Relaxed structures from a DFT study of the Σ3 (112)[1-10] symmetric tilt grain boundary in CsCl-type RhAl

They can include metastable forms and reference structures, such as a clean host or a free molecule. Learned potentials proposed many of the starting structures, and made any amorphous part.

One form of the boundary (RhAl), relaxed in r2SCAN:
{"group": "Pmma", "cell": {"a": 29.547, "b": 4.212, "c": 5.159}, "sites": [["Al", "2b", 0, 0.5, 0], ["Al", "2f", 0.25, 0.5, 0.9912], ["Al", "4i", 0.041, 0, 0.3321], ["Al", "4i", 0.1239, 0, 0.9969], ["Al", "4i", 0.2047, 0, 0.657], ["Al", "4j", 0.0826, 0.5, 0.6656], ["Al", "4j", 0.166, 0.5, 0.3294], ["Rh", "2d", 0, 0.5, 0.5], ["Rh", "2f", 0.25, 0.5, 0.4901], ["Rh", "4i", 0.041, 0, 0.8334], ["Rh", "4i", 0.1222, 0, 0.4981], ["Rh", "4i", 0.2035, 0, 0.1609], ["Rh", "4j", 0.0823, 0.5, 0.1647], ["Rh", "4j", 0.165, 0.5, 0.8266]]}

The boundary's supercell (96 Al and 96 Rh atoms), relaxed in r2SCAN:
192
Lattice="8.4246 5.159 0 -8.4246 5.159 0 0 0 29.5467" pbc="T T T"
Al -2.106 1.728 0.942
Al 2.106 1.728 0.942
Al -2.106 6.887 0.942
Al 2.106 6.887 0.942
Rh -6.318 4.312 0.952
Rh -2.106 4.312 0.952
Rh 2.106 4.312 0.952
Rh 6.319 4.312 0.952
Rh 0 0.86 2.173
Al -4.212 3.447 2.171
Al 0 3.447 2.171
Al 4.213 3.447 2.171
Rh -4.212 6.019 2.173
Rh 0.001 6.019 2.173
Rh 4.213 6.019 2.173
Al 0 8.606 2.171
Rh -2.106 2.58 3.383
Rh 2.106 2.58 3.383
Al -6.318 5.159 3.383
Al -2.106 5.159 3.383
Al 2.106 5.159 3.383
Al 6.319 5.159 3.383
Rh -2.106 7.739 3.383
Rh 2.106 7.739 3.383
Al 0 1.712 4.594
Rh -4.212 4.299 4.593
Rh 0 4.299 4.592
Rh 4.213 4.299 4.592
Al -4.212 6.871 4.595
Al 0 6.871 4.595
Al 4.213 6.871 4.595
Rh 0 9.458 4.592
Al -2.106 3.432 5.824
Al 2.106 3.431 5.824
Rh -6.318 6.007 5.814
Rh -2.106 6.007 5.814
Rh 2.106 6.007 5.814
Rh 6.319 6.007 5.814
Al -2.106 8.591 5.824
Al 2.106 8.59 5.824
Rh 0 2.567 6.991
Al -4.212 5.14 7.042
Al 0 5.14 7.042
Al 4.213 5.14 7.042
Rh -4.212 7.726 6.992
Rh 0 7.726 6.992
Rh 4.213 7.726 6.992
Al 0 10.299 7.042
Al -2.106 1.695 8.289
Al 2.106 1.695 8.289
Rh -6.318 4.26 8.258
Rh -2.106 4.26 8.258
Rh 2.106 4.26 8.257
Rh 6.319 4.26 8.257
Al -2.106 6.854 8.289
Al 2.106 6.854 8.29
Rh 0 0.826 9.392
Al -4.212 3.386 9.43
Al 0 3.386 9.43
Al 4.212 3.386 9.43
Rh -4.212 5.985 9.392
Rh 0 5.985 9.392
Rh 4.212 5.985 9.392
Al 0 8.545 9.43
Rh -2.106 2.527 10.77
Rh 2.106 2.527 10.77
Al -6.318 5.111 10.77
Al -2.106 5.111 10.77
Al 2.106 5.111 10.769
Al 6.318 5.111 10.769
Rh -2.107 7.686 10.77
Rh 2.106 7.686 10.77
Rh 0 0.825 12.147
Al -4.212 3.385 12.109
Al 0 3.385 12.109
Al 4.212 3.385 12.109
Rh -4.213 5.984 12.147
Rh 0 5.984 12.147
Rh 4.212 5.984 12.147
Al 0 8.544 12.109
Al -2.106 1.695 13.25
Al 2.106 1.695 13.25
Al -2.106 6.854 13.25
Al 2.106 6.854 13.25
Rh -6.319 4.26 13.281
Rh -2.106 4.26 13.282
Rh 2.106 4.26 13.282
Rh 6.318 4.26 13.282
Rh 0 2.566 14.547
Al -4.213 5.139 14.497
Al 0 5.139 14.498
Al 4.212 5.139 14.497
Rh -4.212 7.725 14.548
Rh 0 7.725 14.547
Rh 4.212 7.725 14.547
Al 0 10.298 14.497
Al -2.106 3.431 15.715
Al 2.106 3.431 15.715
Rh -6.319 6.006 15.725
Rh -2.106 6.006 15.725
Rh 2.106 6.006 15.725
Rh 6.318 6.006 15.725
Al -2.106 8.59 15.715
Al 2.106 8.59 15.715
Al 0 1.712 16.945
Rh -4.213 4.299 16.947
Rh -0.001 4.299 16.947
Rh 4.212 4.299 16.947
Al -4.213 6.871 16.945
Al 0 6.871 16.945
Al 4.212 6.871 16.945
Rh 0 9.458 16.947
Rh -2.106 2.579 18.156
Rh 2.106 2.579 18.156
Al -6.319 5.159 18.156
Al -2.106 5.159 18.156
Al 2.106 5.159 18.156
Al 6.318 5.159 18.156
Rh -2.106 7.738 18.156
Rh 2.106 7.738 18.156
Rh 0 0.86 19.366
Al -4.213 3.447 19.368
Al 0 3.447 19.368
Al 4.212 3.447 19.368
Rh -4.213 6.019 19.366
Rh 0 6.019 19.366
Rh 4.212 6.019 19.366
Al 0 8.606 19.368
Al -2.106 1.728 20.597
Al 2.106 1.727 20.597
Rh -6.319 4.311 20.587
Rh -2.106 4.311 20.587
Rh 2.106 4.311 20.587
Rh 6.318 4.311 20.587
Al -2.106 6.887 20.597
Al 2.106 6.886 20.597
Al 0 0.019 21.815
Rh -4.213 2.592 21.765
Rh 0 2.592 21.765
Rh 4.212 2.592 21.765
Al -4.213 5.178 21.815
Al 0 5.178 21.815
Al 4.212 5.178 21.815
Rh 0 7.751 21.765
Rh -6.319 6.058 23.031
Rh -2.106 6.058 23.031
Rh 2.106 6.058 23.031
Rh 6.318 6.058 23.031
Al -2.106 3.464 23.063
Al 2.106 3.464 23.063
Al -2.106 8.623 23.063
Al 2.106 8.622 23.063
Al 0 1.773 24.204
Rh -4.212 4.333 24.165
Rh 0 4.333 24.165
Rh 4.212 4.333 24.165
Al -4.212 6.932 24.204
Al 0 6.932 24.204
Al 4.212 6.932 24.204
Rh 0 9.492 24.165
Rh -2.106 2.632 25.543
Rh 2.107 2.632 25.543
Al -6.318 5.207 25.543
Al -2.106 5.207 25.543
Al 2.106 5.207 25.543
Al 6.318 5.207 25.543
Rh -2.106 7.791 25.543
Rh 2.106 7.791 25.543
Al 0 1.774 26.882
Rh -4.212 4.334 26.921
Rh 0 4.334 26.921
Rh 4.213 4.334 26.921
Al -4.212 6.933 26.882
Al 0 6.933 26.882
Al 4.212 6.933 26.882
Rh 0 9.493 26.921
Al -2.106 3.464 28.023
Al 2.106 3.464 28.023
Al -2.106 8.623 28.023
Al 2.106 8.623 28.023
Rh -6.318 6.058 28.055
Rh -2.106 6.058 28.055
Rh 2.106 6.058 28.055
Rh 6.319 6.058 28.055
Al 0 0.02 29.271
Rh -4.212 2.593 29.321
Rh 0 2.592 29.321
Rh 4.212 2.593 29.321
Al -4.212 5.179 29.271
Al 0 5.179 29.271
Al 4.213 5.179 29.271
Rh 0 7.752 29.321

The cleaved cell (24 Al and 24 Rh atoms), relaxed in r2SCAN:
48
Lattice="4.2123 0 0 0 5.159 0 0 0 42.5467" pbc="T T F"
Al 0 3.411 7.27
Rh 0 0.819 7.35
Al 2.106 1.663 8.291
Rh 2.106 4.219 8.41
Al 0 5.145 9.622
Rh 0 2.561 9.676
Al 2.106 3.432 10.8
Rh 2.106 0.855 10.863
Al 0 1.716 12.059
Rh 0 4.294 12.069
Al 2.106 0.007 13.265
Rh 2.106 2.594 13.287
Rh 0 0.869 14.488
Al 0 3.456 14.487
Al 2.106 1.74 15.714
Rh 2.106 4.326 15.712
Al 0 0.031 16.937
Rh 0 2.604 16.891
Rh 2.106 0.91 18.155
Al 2.106 3.476 18.182
Al 0 1.785 19.327
Rh 0 4.344 19.295
Al 2.106 0.061 20.666
Rh 2.106 2.648 20.666
Al 0 1.784 22.006
Rh 0 4.344 22.04
Al 2.106 3.475 23.148
Rh 2.106 0.909 23.179
Al 0 0.03 24.396
Rh 0 2.604 24.444
Al 2.106 1.737 25.614
Rh 2.106 4.321 25.624
Rh 0 0.872 26.844
Al 0 3.456 26.849
Al 2.106 0.006 28.056
Rh 2.106 2.585 28.055
Al 0 1.719 29.286
Rh 0 4.307 29.265
Rh 2.106 0.847 30.478
Al 2.106 3.428 30.49
Rh 0 2.568 31.685
Al 0 5.145 31.75
Al 2.106 1.698 32.927
Rh 2.106 4.272 32.872
Rh 0 0.773 34.139
Al 0 3.376 34.257
Rh 2.106 2.533 35.198
Al 2.106 5.125 35.277
